Relaxed crystal structures

TiAl8C7 (R-3m), relaxed in HSE06:
{"group": "R-3m", "cell": {"a": 3.299, "c": 57.086}, "sites": [["Ti", "3a", 0, 0, 0], ["Al", "6c", 0, 0, 0.1841], ["Al", "6c", 0, 0, 0.2558], ["Al", "6c", 0, 0, 0.3714], ["Al", "6c", 0, 0, 0.443], ["C", "3b", 0, 0, 0.5], ["C", "6c", 0, 0, 0.2176], ["C", "6c", 0, 0, 0.3118], ["C", "6c", 0, 0, 0.405]]}

HfAl8C7 (R-3m), relaxed in HSE06:
{"group": "R-3m", "cell": {"a": 3.33, "c": 57.719}, "sites": [["Hf", "3a", 0, 0, 0], ["Al", "6c", 0, 0, 0.1839], ["Al", "6c", 0, 0, 0.2545], ["Al", "6c", 0, 0, 0.3731], ["Al", "6c", 0, 0, 0.4438], ["C", "3b", 0, 0, 0.5], ["C", "6c", 0, 0, 0.217], ["C", "6c", 0, 0, 0.31], ["C", "6c", 0, 0, 0.4063]]}

HfGa8C7 (R-3m), relaxed in HSE06:
{"group": "R-3m", "cell": {"a": 3.363, "c": 60.198}, "sites": [["Hf", "3a", 0, 0, 0], ["Ga", "6c", 0, 0, 0.1837], ["Ga", "6c", 0, 0, 0.2571], ["Ga", "6c", 0, 0, 0.3712], ["Ga", "6c", 0, 0, 0.4447], ["C", "3b", 0, 0, 0.5], ["C", "6c", 0, 0, 0.2165], ["C", "6c", 0, 0, 0.3115], ["C", "6c", 0, 0, 0.4041]]}

Ga4C3 (R-3m), relaxed in HSE06:
{"group": "R-3m", "cell": {"a": 3.373, "c": 26.271}, "sites": [["Ga", "6c", 0, 0, 0.2945], ["Ga", "6c", 0, 0, 0.1267], ["C", "3a", 0, 0, 0], ["C", "6c", 0, 0, 0.2192]]}

ZrGa8C7 (R-3m), relaxed in HSE06:
{"group": "R-3m", "cell": {"a": 3.37, "c": 60.171}, "sites": [["Zr", "3a", 0, 0, 0], ["Ga", "6c", 0, 0, 0.1836], ["Ga", "6c", 0, 0, 0.2571], ["Ga", "6c", 0, 0, 0.3712], ["Ga", "6c", 0, 0, 0.4447], ["C", "3b", 0, 0, 0.5], ["C", "6c", 0, 0, 0.2165], ["C", "6c", 0, 0, 0.3113], ["C", "6c", 0, 0, 0.4041]]}

Ga2Al2C3 (R-3m), relaxed in HSE06:
{"group": "R-3m", "cell": {"a": 3.344, "c": 25.846}, "sites": [["Al", "6c", 0, 0, 0.2949], ["Ga", "6c", 0, 0, 0.1269], ["C", "3a", 0, 0, 0], ["C", "6c", 0, 0, 0.2201]]}
